Relaxed structures from a DFT study of these cases:
- a layer of atomic F on the Si-terminated C54-TiSi2(111) surface; axes a < b < c, 4.4 F atoms/nm²
- subsurface interstitial F under the Si-terminated C54-TiSi2(111) surface; axes a < b < c
- inward diffusion of F at the Si-terminated C54-TiSi2(111) surface; axes a < b < c
- outward diffusion of F at the Si-terminated C54-TiSi2(111) surface; axes a < b < c
- the transition state for diffusion of F into the Si-terminated C54-TiSi2(111) surface; axes a < b < c

They can include metastable forms, forms that only their symmetry keeps from distorting, and reference structures, such as a clean host or a free molecule. Many lattices were held, and may come from another functional. Learned potentials proposed many of the starting structures, and made any amorphous part.

A slab (3 F, 36 Si and 18 Ti atoms), relaxed in rev-vdW-DF2 with the first 15 atoms held:
57
Lattice="7.6399 0 0 -3.5942 8.9087 0 0 0 24.4" pbc="T T F"
Si 1.923 2.756 5.5
Si -1.822 5.725 5.5
Si 2.073 8.695 5.5
Si 4.988 2.775 6.434
Si 1.243 5.744 6.434
Si -2.502 8.714 6.434
Ti 3.425 0.784 6.756
Ti -0.319 3.754 6.756
Ti 3.576 6.724 6.756
Ti 6.49 0.804 7.689
Ti 2.746 3.773 7.689
Ti -0.999 6.743 7.689
Si 1.183 1.783 8.011
Si 5.079 4.752 8.011
Si 1.334 7.722 8.011
Si 4.255 1.824 8.928
Si 0.51 4.794 8.928
Si 4.406 7.763 8.929
Si -1.108 2.852 9.216
Si 2.787 5.822 9.216
Si -0.957 8.791 9.216
Si 1.946 2.858 10.147
Si -1.799 5.827 10.148
Si 2.097 8.796 10.147
Ti 0.387 0.862 10.502
Ti 4.283 3.831 10.502
Ti 0.538 6.801 10.502
Ti 3.439 0.901 11.412
Ti -0.306 3.872 11.412
Ti 3.59 6.841 11.412
Si 5.788 1.856 11.74
Si 2.044 4.826 11.739
Si -1.702 7.796 11.74
Si 1.23 1.911 12.701
Si 5.125 4.88 12.701
Si 1.381 7.849 12.702
Si 3.516 2.916 12.982
Si -0.228 5.885 12.984
Si 3.667 8.855 12.983
Si -1.037 2.957 13.8
Si 2.858 5.926 13.801
Si -0.888 8.896 13.801
Ti 5.05 0.949 14.38
Ti 1.306 3.918 14.381
Ti -2.439 6.888 14.381
Ti 0.416 0.98 15.139
Ti 4.311 3.95 15.139
Ti 0.567 6.919 15.14
Si 2.776 1.909 15.487
Si -0.968 4.878 15.487
Si 2.927 7.848 15.487
Si 6.347 2.591 16.325
Si 2.605 5.561 16.327
Si -1.142 8.531 16.326
F 6.085 2.392 17.93
F 2.357 5.363 17.934
F -1.398 8.334 17.933

A slab (3 F, 36 Si and 18 Ti atoms), relaxed in rev-vdW-DF2 with the first 15 atoms held:
57
Lattice="7.6399 0 0 -3.5942 8.9087 0 0 0 24.4" pbc="T T F"
Si 1.923 2.756 5.5
Si -1.822 5.725 5.5
Si 2.073 8.695 5.5
Si 4.988 2.775 6.434
Si 1.243 5.744 6.434
Si -2.502 8.714 6.434
Ti 3.425 0.784 6.756
Ti -0.319 3.754 6.756
Ti 3.576 6.724 6.756
Ti 6.49 0.804 7.689
Ti 2.746 3.773 7.689
Ti -0.999 6.743 7.689
Si 1.183 1.783 8.011
Si 5.079 4.752 8.011
Si 1.334 7.722 8.011
Si 4.26 1.833 8.93
Si 0.516 4.803 8.929
Si 4.41 7.772 8.93
Si -1.1 2.861 9.215
Si 2.795 5.83 9.214
Si -0.949 8.799 9.214
Si 1.955 2.848 10.13
Si -1.79 5.817 10.129
Si 2.105 8.787 10.129
Ti 0.39 0.869 10.514
Ti 4.285 3.838 10.515
Ti 0.54 6.808 10.514
Ti 3.443 0.904 11.427
Ti -0.302 3.874 11.428
Ti 3.593 6.843 11.427
Si 5.781 1.83 11.691
Si 2.037 4.8 11.691
Si -1.709 7.77 11.69
Si 1.266 1.929 12.701
Si 5.16 4.898 12.701
Si 1.417 7.868 12.701
Si 3.546 2.96 12.991
Si -0.199 5.931 12.99
Si 3.697 8.9 12.991
Si -1.07 2.903 13.699
Si 2.825 5.873 13.698
Si -0.919 8.841 13.698
Ti 4.998 0.946 14.361
Ti 1.254 3.915 14.361
Ti -2.492 6.885 14.361
Ti 0.497 1.011 15.159
Ti 4.392 3.98 15.159
Ti 0.647 6.95 15.159
Si 2.755 2.143 15.626
Si -0.989 5.112 15.625
Si 2.906 8.082 15.626
Si -1.074 2.781 16.034
Si 2.821 5.751 16.033
Si -0.923 8.721 16.033
F 3.432 2.849 17.045
F -0.311 5.818 17.044
F 3.584 8.789 17.045

A slab (3 F, 36 Si and 18 Ti atoms), relaxed in rev-vdW-DF2 with the first 15 atoms held:
57
Lattice="7.6399 0 0 -3.5942 8.9087 0 0 0 24.4" pbc="T T F"
Si 1.923 2.756 5.5
Si -1.822 5.725 5.5
Si 2.073 8.695 5.5
Si 4.988 2.775 6.434
Si 1.243 5.744 6.434
Si -2.502 8.714 6.434
Ti 3.425 0.784 6.756
Ti -0.319 3.754 6.756
Ti 3.576 6.724 6.756
Ti 6.49 0.804 7.689
Ti 2.746 3.773 7.689
Ti -0.999 6.743 7.689
Si 1.183 1.783 8.011
Si 5.079 4.752 8.011
Si 1.334 7.722 8.011
Si 4.254 1.825 8.929
Si 0.513 4.794 8.93
Si 4.407 7.763 8.928
Si -1.11 2.857 9.214
Si 2.786 5.828 9.216
Si -0.959 8.799 9.208
Si 1.935 2.87 10.149
Si -1.794 5.823 10.141
Si 2.094 8.796 10.154
Ti 0.383 0.861 10.498
Ti 4.276 3.839 10.494
Ti 0.54 6.808 10.497
Ti 3.431 0.913 11.415
Ti -0.306 3.867 11.415
Ti 3.594 6.837 11.424
Si 5.78 1.858 11.735
Si -1.706 7.782 11.719
Si 2.041 4.839 11.75
Si 1.219 1.896 12.692
Si 5.13 4.887 12.686
Si 1.375 7.835 12.71
Si 3.504 2.937 12.99
Si -0.225 5.891 12.958
Si 3.642 8.866 12.983
Si -0.889 8.904 13.737
Si -1.072 2.962 13.793
Si 2.872 5.896 13.89
Ti 1.255 3.916 14.277
Ti -2.43 6.93 14.286
Ti 5.023 0.977 14.383
Ti 0.606 6.872 15.142
Ti 0.4 0.99 15.154
Ti 4.305 4.008 15.178
Si 2.733 2.05 15.446
Si -0.98 4.89 15.445
Si 2.922 7.867 15.42
Si -1.018 8.609 16.089
Si 6.304 2.592 16.319
Si 1.953 5.282 16.577
F 3.639 5.048 16.915
F 6.048 2.403 17.93
F 1.453 4.613 17.97

A slab (3 F, 36 Si and 18 Ti atoms), relaxed in rev-vdW-DF2 with the first 15 atoms held:
57
Lattice="7.6399 0 0 -3.5942 8.9087 0 0 0 24.4" pbc="T T F"
Si 1.923 2.756 5.5
Si -1.822 5.725 5.5
Si 2.073 8.695 5.5
Si 4.988 2.775 6.434
Si 1.243 5.744 6.434
Si -2.502 8.714 6.434
Ti 3.425 0.784 6.756
Ti -0.319 3.754 6.756
Ti 3.576 6.724 6.756
Ti 6.49 0.804 7.689
Ti 2.746 3.773 7.689
Ti -0.999 6.743 7.689
Si 1.183 1.783 8.011
Si 5.079 4.752 8.011
Si 1.334 7.722 8.011
Si 4.256 1.83 8.928
Si 0.512 4.79 8.929
Si 4.408 7.767 8.93
Si -1.106 2.852 9.216
Si 2.786 5.823 9.212
Si -0.954 8.801 9.215
Si 1.947 2.863 10.147
Si -1.795 5.813 10.135
Si 2.099 8.799 10.144
Ti 0.393 0.865 10.512
Ti 4.283 3.832 10.51
Ti 0.535 6.805 10.493
Ti 3.444 0.913 11.43
Ti -0.304 3.865 11.413
Ti 3.591 6.838 11.405
Si 5.787 1.853 11.745
Si 2.043 4.823 11.734
Si -1.708 7.781 11.703
Si 1.237 1.915 12.723
Si 5.14 4.892 12.688
Si 1.396 7.848 12.688
Si 3.528 2.958 13.017
Si -0.222 5.892 12.954
Si 3.675 8.852 12.98
Si -0.903 8.847 13.717
Si -1.054 2.953 13.798
Si 2.866 5.916 13.796
Ti 1.277 3.935 14.35
Ti 5.03 0.942 14.386
Ti -2.448 6.876 14.367
Ti 0.429 0.978 15.14
Ti 0.61 6.897 15.096
Ti 4.337 4.011 15.206
Si -0.948 4.905 15.466
Si 2.927 7.89 15.46
Si 2.741 2.091 15.622
Si -0.977 8.651 16.065
Si 6.451 2.631 16.322
Si 2.602 5.635 16.331
F 3.41 2.844 17.024
F 6.277 2.47 17.943
F 2.339 5.465 17.939

A slab (3 F, 36 Si and 18 Ti atoms), relaxed in rev-vdW-DF2 with the first 15 atoms held:
57
Lattice="7.6399 0 0 -3.5942 8.9087 0 0 0 24.4" pbc="T T F"
Si 1.923 2.756 5.5
Si -1.822 5.725 5.5
Si 2.073 8.695 5.5
Si 4.988 2.775 6.434
Si 1.243 5.744 6.434
Si -2.502 8.714 6.434
Ti 3.425 0.784 6.756
Ti -0.319 3.754 6.756
Ti 3.576 6.724 6.756
Ti 6.49 0.804 7.689
Ti 2.746 3.773 7.689
Ti -0.999 6.743 7.689
Si 1.183 1.783 8.011
Si 5.079 4.752 8.011
Si 1.334 7.722 8.011
Si 4.263 1.846 8.929
Si 0.52 4.791 8.928
Si 4.413 7.763 8.926
Si -1.093 2.859 9.217
Si 2.79 5.818 9.208
Si -0.937 8.807 9.204
Si -1.773 5.787 10.138
Si 2.07 8.798 10.138
Si 1.947 2.855 10.169
Ti 0.386 0.856 10.518
Ti 4.277 3.854 10.534
Ti 0.561 6.764 10.548
Ti 3.447 0.881 11.442
Ti -0.31 3.898 11.432
Ti 3.561 6.831 11.383
Si -1.661 7.786 11.557
Si 5.726 1.979 11.703
Si 2.047 4.78 11.788
Si 1.286 1.885 12.74
Si 7.009 0.252 12.775
Si 5.093 4.969 12.792
Si 1.45 7.717 12.809
Si 3.542 2.895 13.041
Si -0.263 5.85 13.095
Si -1.006 2.993 13.848
F -3.031 8.031 13.781
Si -0.694 8.841 13.797
Si 2.864 5.87 13.872
Ti 5.135 0.911 14.447
Ti 1.351 3.883 14.43
Ti 0.493 0.914 15.091
Ti -2.433 6.623 15.108
Ti 4.436 3.885 15.188
Ti 0.606 6.804 15.236
Si 2.815 2.002 15.55
Si -0.824 4.696 15.714
Si 2.834 7.834 15.771
Si -0.963 8.623 16.169
Si 6.425 2.4 16.39
Si 2.762 5.497 16.376
F 6.087 2.146 17.978
F 2.525 5.224 17.978

A slab (3 F, 36 Si and 18 Ti atoms), relaxed in rev-vdW-DF2 with the first 15 atoms held:
57
Lattice="7.6399 0 0 -3.5942 8.9087 0 0 0 24.4" pbc="T T F"
Si 1.923 2.756 5.5
Si -1.822 5.725 5.5
Si 2.073 8.695 5.5
Si 4.988 2.775 6.434
Si 1.243 5.744 6.434
Si -2.502 8.714 6.434
Ti 3.425 0.784 6.756
Ti -0.319 3.754 6.756
Ti 3.576 6.724 6.756
Ti 6.49 0.804 7.689
Ti 2.746 3.773 7.689
Ti -0.999 6.743 7.689
Si 1.183 1.783 8.011
Si 5.079 4.752 8.011
Si 1.334 7.722 8.011
Si 4.252 1.813 8.928
Si 0.513 4.793 8.934
Si 4.406 7.775 8.93
Si -1.115 2.853 9.214
Si 2.789 5.821 9.21
Si -0.957 8.8 9.206
Si 1.936 2.862 10.148
Si -1.79 5.809 10.161
Si 2.091 8.814 10.161
Ti 0.367 0.89 10.509
Ti 4.28 3.802 10.494
Ti 0.562 6.805 10.524
Ti 3.424 0.879 11.447
Ti -0.323 3.878 11.415
Ti 3.59 6.851 11.392
Si -1.732 7.838 11.609
Si 5.793 1.848 11.823
Si 2.152 4.764 11.752
Si 1.178 1.978 12.713
Si 5.12 4.826 12.686
Si 1.404 7.888 12.732
Si 0.205 5.761 12.891
Si 3.519 2.91 13.031
Si 3.693 8.875 13.008
Si 2.613 0.28 13.803
Si -1.015 3.047 13.901
Si 3.177 6.007 13.854
F -1.307 6.794 14.104
Ti 5.055 0.929 14.424
Ti 1.394 4.014 14.401
Ti 4.444 4.02 15.146
Ti 0.503 1.001 15.203
Ti 0.645 6.81 15.161
Si 2.841 2.179 15.641
Si 2.941 7.919 15.609
Ti -2.42 6.771 15.738
Si -0.808 4.634 15.865
Si -0.767 8.8 16.193
Si 6.24 2.372 16.416
Si 2.745 5.607 16.383
F 5.811 2.061 17.971
F 2.42 5.354 17.977

A slab (3 F, 36 Si and 18 Ti atoms), relaxed in rev-vdW-DF2 with the first 15 atoms held:
57
Lattice="7.6399 0 0 -3.5942 8.9087 0 0 0 24.4" pbc="T T F"
Si 1.923 2.756 5.5
Si -1.822 5.725 5.5
Si 2.073 8.695 5.5
Si 4.988 2.775 6.434
Si 1.243 5.744 6.434
Si -2.502 8.714 6.434
Ti 3.425 0.784 6.756
Ti -0.319 3.754 6.756
Ti 3.576 6.724 6.756
Ti 6.49 0.804 7.689
Ti 2.746 3.773 7.689
Ti -0.999 6.743 7.689
Si 1.183 1.783 8.011
Si 5.079 4.752 8.011
Si 1.334 7.722 8.011
Si 4.27 1.821 8.927
Si 0.516 4.79 8.945
Si 4.403 7.782 8.929
Si -1.093 2.851 9.228
Si 2.794 5.822 9.222
Si -0.953 8.809 9.202
Si 1.972 2.836 10.125
Si -1.878 5.873 10.078
Si 2.105 8.8 10.16
Ti 0.388 0.884 10.528
Ti 4.315 3.814 10.502
Ti 0.536 6.82 10.497
Ti -0.294 3.889 11.432
Ti 3.551 6.838 11.448
Ti 3.445 0.852 11.456
Si -1.808 7.848 11.697
Si 5.783 1.866 11.755
Si 2.197 4.649 11.778
F -0.067 5.859 12.151
Si 1.292 1.893 12.738
Si 4.879 4.909 12.703
Si 1.489 7.943 12.801
Si 3.572 2.829 13.089
Si 3.707 8.875 13.056
Si -0.946 2.779 13.831
Si 2.662 5.955 13.803
Si -0.782 8.634 13.769
Si -0.792 5.143 14.012
Ti -2.594 6.865 14.445
Ti 5.064 0.992 14.508
Ti 1.364 3.831 14.531
Ti 0.49 1.028 15.214
Ti 4.435 3.967 15.156
Ti 0.61 6.841 15.282
Si 2.849 2.069 15.613
Si 2.913 7.955 15.557
Si -0.97 8.644 16.142
Si 2.806 5.64 16.335
Si 6.472 2.632 16.402
Si -1.124 5.143 16.352
F 6.141 2.306 17.982
F 2.846 5.507 17.972

A slab (3 F, 36 Si and 18 Ti atoms), relaxed in rev-vdW-DF2 with the first 15 atoms held:
57
Lattice="7.6399 0 0 -3.5942 8.9087 0 0 0 24.4" pbc="T T F"
Si 1.923 2.756 5.5
Si -1.822 5.725 5.5
Si 2.073 8.695 5.5
Si 4.988 2.775 6.434
Si 1.243 5.744 6.434
Si -2.502 8.714 6.434
Ti 3.425 0.784 6.756
Ti -0.319 3.754 6.756
Ti 3.576 6.724 6.756
Ti 6.49 0.804 7.689
Ti 2.746 3.773 7.689
Ti -0.999 6.743 7.689
Si 1.183 1.783 8.011
Si 5.079 4.752 8.011
Si 1.334 7.722 8.011
Si 4.271 1.823 8.922
Si 0.515 4.787 8.915
Si 4.405 7.779 8.942
Si -1.102 2.849 9.211
Si 2.796 5.835 9.204
Si -0.945 8.801 9.22
Si 1.958 2.855 10.076
Si -1.806 5.814 10.133
Si 2.135 8.778 10.199
Ti 4.28 3.827 10.516
Ti 0.516 6.787 10.491
Ti 0.411 0.863 10.555
Ti 3.428 0.935 11.441
Ti -0.327 3.889 11.402
Ti 3.582 6.803 11.436
Si 5.762 1.875 11.722
Si 2.013 4.876 11.678
Si -1.726 7.761 11.739
Si 1.444 2.366 12.514
Si 1.187 7.898 12.598
Si 5.18 4.888 12.7
F 0.42 0.902 12.865
Si -0.189 5.859 13.028
Si 3.69 2.895 13.069
Si -1.053 2.98 13.835
Si 2.942 5.66 13.805
Si 3.13 8.024 13.786
Si -0.858 8.789 13.796
Ti 4.985 0.956 14.462
Ti 1.275 3.941 14.513
Ti -2.4 6.794 14.462
Ti 0.381 0.95 15.039
Ti 0.684 6.936 15.128
Ti 4.39 3.959 15.201
Si 2.731 2.024 15.466
Si -0.924 4.918 15.572
Si 2.817 8.124 16.127
Si -1.014 8.611 16.134
Si 6.474 2.585 16.342
Si 2.74 5.625 16.349
F 6.32 2.422 17.969
F 2.513 5.4 17.964

A slab (3 F, 36 Si and 18 Ti atoms), relaxed in rev-vdW-DF2 with the first 15 atoms held:
57
Lattice="7.6399 0 0 -3.5942 8.9087 0 0 0 24.4" pbc="T T F"
Si 1.923 2.756 5.5
Si -1.822 5.725 5.5
Si 2.073 8.695 5.5
Si 4.988 2.775 6.434
Si 1.243 5.744 6.434
Si -2.502 8.714 6.434
Ti 3.425 0.784 6.756
Ti -0.319 3.754 6.756
Ti 3.576 6.724 6.756
Ti 6.49 0.804 7.689
Ti 2.746 3.773 7.689
Ti -0.999 6.743 7.689
Si 1.183 1.783 8.011
Si 5.079 4.752 8.011
Si 1.334 7.722 8.011
Si 4.267 1.823 8.927
Si 0.507 4.81 8.903
Si 4.425 7.792 8.928
Si 2.834 5.882 9.124
Si -1.096 2.849 9.222
Si -0.944 8.798 9.226
Si 1.972 2.807 10.133
Si -1.813 5.823 10.146
Si 2.093 8.796 10.168
Ti 0.393 0.849 10.548
Ti 4.307 3.805 10.532
Ti 0.521 6.799 10.534
Si 2.089 4.909 11.336
Ti 3.424 0.927 11.448
Ti -0.343 3.889 11.402
Ti 3.595 6.817 11.423
Si 5.833 1.807 11.785
Si -1.712 7.786 11.755
Si 1.301 1.631 12.824
F 1.386 4.032 12.827
Si 5.113 4.854 12.775
Si 1.422 7.774 12.75
Si -0.363 6.05 12.972
Si 3.647 8.789 13.035
Si 3.73 2.763 13.125
Si -1.004 2.921 13.848
Si -0.786 8.846 13.846
Si 2.937 5.976 13.885
Ti 5.148 0.903 14.488
Ti -2.391 6.865 14.482
Ti 1.404 3.903 14.936
Ti 0.53 0.982 15.169
Ti 4.383 3.957 15.189
Ti 0.694 6.847 15.17
Si -0.919 4.898 15.549
Si 2.918 1.961 15.629
Si 3.023 7.873 15.555
Si -0.931 8.555 16.206
Si 6.516 2.625 16.372
Si 2.815 5.649 16.463
F 6.378 2.421 17.995
F 2.835 5.637 18.103

A slab (3 F, 36 Si and 18 Ti atoms), relaxed in rev-vdW-DF2 with the first 15 atoms held:
57
Lattice="7.6399 0 0 -3.5942 8.9087 0 0 0 24.4" pbc="T T F"
Si 1.923 2.756 5.5
Si -1.822 5.725 5.5
Si 2.073 8.695 5.5
Si 4.988 2.775 6.434
Si 1.243 5.744 6.434
Si -2.502 8.714 6.434
Ti 3.425 0.784 6.756
Ti -0.319 3.754 6.756
Ti 3.576 6.724 6.756
Ti 6.49 0.804 7.689
Ti 2.746 3.773 7.689
Ti -0.999 6.743 7.689
Si 1.183 1.783 8.011
Si 5.079 4.752 8.011
Si 1.334 7.722 8.011
Si 4.257 1.842 8.935
Si 0.526 4.789 8.926
Si 4.41 7.761 8.914
Si -1.096 2.856 9.22
Si 2.792 5.823 9.208
Si -0.942 8.81 9.203
Si -1.783 5.813 10.077
Si 2.093 8.788 10.142
Si 1.986 2.834 10.201
Ti 0.369 0.845 10.499
Ti 4.304 3.828 10.547
Ti 0.536 6.799 10.522
Ti -0.315 3.901 11.42
Ti 3.572 6.855 11.402
Ti 3.428 0.867 11.455
Si -1.74 7.829 11.645
Si 2.019 4.846 11.702
Si 5.779 1.832 11.755
Si 5.34 5.309 12.525
Si 1.012 1.976 12.612
Si 1.452 7.852 12.706
F 4.284 3.848 12.836
Si -0.043 5.863 13.046
Si 3.723 8.816 13.046
Si -0.772 8.574 13.75
Si 2.957 2.062 13.811
Si -1.028 2.893 13.839
Si 2.838 5.934 13.829
Ti 1.231 3.923 14.449
Ti 5.103 0.865 14.491
Ti -2.481 6.888 14.514
Ti 4.279 3.913 15
Ti 0.47 1.023 15.156
Ti 0.639 6.865 15.21
Si -1.036 4.865 15.455
Si 2.956 7.868 15.559
Si -0.926 8.684 16.115
Si 2.611 2.271 16.163
Si 6.28 2.588 16.327
Si 2.739 5.538 16.343
F 6.183 2.459 17.958
F 2.639 5.386 17.976

A slab (3 F, 36 Si and 18 Ti atoms), relaxed in rev-vdW-DF2 with the first 15 atoms held:
57
Lattice="7.6399 0 0 -3.5942 8.9087 0 0 0 24.4" pbc="T T F"
Si 1.923 2.756 5.5
Si -1.822 5.725 5.5
Si 2.073 8.695 5.5
Si 4.988 2.775 6.434
Si 1.243 5.744 6.434
Si -2.502 8.714 6.434
Ti 3.425 0.784 6.756
Ti -0.319 3.754 6.756
Ti 3.576 6.724 6.756
Ti 6.49 0.804 7.689
Ti 2.746 3.773 7.689
Ti -0.999 6.743 7.689
Si 1.183 1.783 8.011
Si 5.079 4.752 8.011
Si 1.334 7.722 8.011
Si 4.257 1.828 8.927
Si 0.514 4.787 8.929
Si 4.404 7.768 8.931
Si -1.106 2.854 9.219
Si 2.782 5.828 9.208
Si -0.959 8.802 9.212
Si 1.945 2.861 10.148
Si -1.797 5.816 10.142
Si 2.085 8.811 10.152
Ti 0.384 0.866 10.509
Ti 4.283 3.838 10.492
Ti 0.532 6.802 10.49
Ti 3.438 0.902 11.43
Ti -0.301 3.869 11.421
Ti 3.584 6.848 11.403
Si 2.042 4.833 11.734
Si -1.711 7.778 11.705
Si 5.786 1.866 11.767
Si 1.23 1.92 12.706
Si 5.12 4.877 12.694
Si 1.374 7.823 12.689
Si 3.517 2.93 12.97
Si -0.252 5.892 12.973
Si 3.658 8.865 12.994
Si -0.938 8.883 13.737
Si 2.869 5.951 13.785
Si -1.028 2.931 13.894
Ti 5 0.934 14.31
Ti 1.312 3.984 14.295
Ti -2.464 6.903 14.355
Ti 4.343 3.974 15.128
Ti 0.59 6.889 15.129
Ti 0.385 1.018 15.2
Si 2.739 2.069 15.431
Si -0.968 4.892 15.438
Si 2.911 7.863 15.469
Si -1.004 8.651 16.093
Si 2.615 5.546 16.308
Si 5.692 2.344 16.56
F -0.267 2.07 16.926
F 2.353 5.361 17.919
F 5.167 1.727 17.969

A slab (3 F, 36 Si and 18 Ti atoms), relaxed in rev-vdW-DF2 with the first 15 atoms held:
57
Lattice="7.6399 0 0 -3.5942 8.9087 0 0 0 24.4" pbc="T T F"
Si 1.923 2.756 5.5
Si -1.822 5.725 5.5
Si 2.073 8.695 5.5
Si 4.988 2.775 6.434
Si 1.243 5.744 6.434
Si -2.502 8.714 6.434
Ti 3.425 0.784 6.756
Ti -0.319 3.754 6.756
Ti 3.576 6.724 6.756
Ti 6.49 0.804 7.689
Ti 2.746 3.773 7.689
Ti -0.999 6.743 7.689
Si 1.183 1.783 8.011
Si 5.079 4.752 8.011
Si 1.334 7.722 8.011
Si 4.258 1.831 8.928
Si 0.514 4.785 8.929
Si 4.405 7.771 8.926
Si -1.105 2.851 9.225
Si 2.787 5.828 9.209
Si -0.956 8.804 9.208
Si 1.945 2.865 10.146
Si -1.794 5.807 10.144
Si 2.087 8.813 10.152
Ti 0.385 0.864 10.511
Ti 4.287 3.833 10.508
Ti 0.532 6.801 10.484
Ti 3.439 0.909 11.426
Ti -0.304 3.863 11.427
Ti 3.593 6.845 11.407
Si 2.049 4.826 11.731
Si -1.713 7.785 11.683
Si 5.784 1.866 11.78
Si 1.228 1.922 12.711
Si 5.14 4.875 12.712
Si 1.392 7.828 12.666
Si -0.231 5.893 12.948
Si 3.53 2.958 12.982
Si 3.669 8.855 12.992
Si -0.912 8.831 13.72
Si 2.87 5.954 13.791
Si -1.055 2.926 13.932
Ti 5.004 0.881 14.339
Ti 1.307 3.981 14.288
Ti -2.463 6.877 14.369
Ti 0.593 6.913 15.097
Ti 0.346 1.012 15.182
Ti 4.339 3.942 15.242
Si 2.684 2.029 15.327
Si -0.905 4.882 15.474
Si 2.919 7.86 15.511
Si -1.036 8.652 16.08
Si 2.579 5.546 16.306
Si -0.96 2.79 16.745
F 4.973 2.86 17.09
F 2.284 5.351 17.909
F -0.446 2.977 18.277

A slab (3 F, 36 Si and 18 Ti atoms), relaxed in rev-vdW-DF2 with the first 15 atoms held:
57
Lattice="7.6399 0 0 -3.5942 8.9087 0 0 0 24.4" pbc="T T F"
Si 1.923 2.756 5.5
Si -1.822 5.725 5.5
Si 2.073 8.695 5.5
Si 4.988 2.775 6.434
Si 1.243 5.744 6.434
Si -2.502 8.714 6.434
Ti 3.425 0.784 6.756
Ti -0.319 3.754 6.756
Ti 3.576 6.724 6.756
Ti 6.49 0.804 7.689
Ti 2.746 3.773 7.689
Ti -0.999 6.743 7.689
Si 1.183 1.783 8.011
Si 5.079 4.752 8.011
Si 1.334 7.722 8.011
Si 4.266 1.822 8.928
Si 0.518 4.803 8.923
Si 4.41 7.771 8.931
Si -1.096 2.854 9.222
Si 2.798 5.828 9.203
Si -0.952 8.796 9.206
Si 1.932 2.858 10.138
Si -1.793 5.803 10.152
Si 2.106 8.801 10.158
Ti 0.396 0.852 10.538
Ti 4.292 3.817 10.53
Ti 0.531 6.821 10.502
Ti 3.421 0.898 11.396
Ti -0.297 3.857 11.422
Ti 3.598 6.835 11.412
Si 1.965 4.953 11.671
Si -1.706 7.758 11.708
Si 5.794 1.834 11.767
Si 5.172 4.837 12.747
Si 1.401 7.86 12.704
Si 1.256 1.829 12.789
Si 3.236 3.215 12.78
Si -0.21 5.901 12.99
Si 3.706 8.78 13.039
Si -0.897 8.808 13.74
Si -0.974 2.949 13.821
Si 2.9 5.929 13.864
F 3.954 2.237 14.219
Ti 1.258 3.963 14.381
Ti -2.401 6.858 14.383
Ti 5.284 0.79 14.556
Ti 0.501 0.939 15.163
Ti 4.313 3.995 15.238
Ti 0.658 6.948 15.152
Si -0.931 4.912 15.512
Si 3.065 7.742 15.627
Si -0.861 8.796 16.102
Si 2.388 2.343 16.185
Si 6.431 2.617 16.369
Si 2.585 5.49 16.431
F 6.458 2.488 18.003
F 2.14 5.309 18.004

A slab (3 F, 36 Si and 18 Ti atoms), relaxed in rev-vdW-DF2 with the first 15 atoms held:
57
Lattice="7.6399 0 0 -3.5942 8.9087 0 0 0 24.4" pbc="T T F"
Si 1.923 2.756 5.5
Si -1.822 5.725 5.5
Si 2.073 8.695 5.5
Si 4.988 2.775 6.434
Si 1.243 5.744 6.434
Si -2.502 8.714 6.434
Ti 3.425 0.784 6.756
Ti -0.319 3.754 6.756
Ti 3.576 6.724 6.756
Ti 6.49 0.804 7.689
Ti 2.746 3.773 7.689
Ti -0.999 6.743 7.689
Si 1.183 1.783 8.011
Si 5.079 4.752 8.011
Si 1.334 7.722 8.011
Si 4.253 1.842 8.902
Si 0.534 4.822 8.926
Si 4.419 7.766 8.925
Si -1.053 2.918 9.115
Si 2.8 5.825 9.225
Si -0.941 8.792 9.222
Si 2.126 8.735 10.137
Si 1.922 2.854 10.156
Si -1.799 5.818 10.163
Ti 4.261 3.828 10.524
Ti 0.541 6.789 10.547
Ti 0.413 0.825 10.55
Si 5.833 1.941 11.301
Ti 3.391 0.92 11.416
Ti -0.303 3.852 11.426
Ti 3.577 6.856 11.442
Si 2.032 4.837 11.76
Si -1.673 7.733 11.764
Si 5.166 4.789 12.742
F 5.112 1.135 12.797
Si 1.198 1.867 12.804
Si 1.449 7.573 12.827
Si 3.348 3.101 12.963
Si -0.242 5.816 13.035
Si 3.838 8.691 13.137
Si -0.844 8.807 13.827
Si -0.954 3.001 13.901
Si 2.946 5.901 13.898
Ti -2.357 6.81 14.444
Ti 1.358 3.904 14.499
Ti 5.171 0.864 14.87
Ti 0.447 0.943 15.221
Ti 4.399 3.925 15.17
Ti 0.684 6.866 15.185
Si 2.842 1.972 15.482
Si -0.885 4.857 15.568
Si 3.06 7.742 15.655
Si -0.953 8.582 16.205
Si 2.686 5.454 16.436
Si 6.475 2.626 16.468
F 2.348 5.272 18.032
F 6.427 2.559 18.105
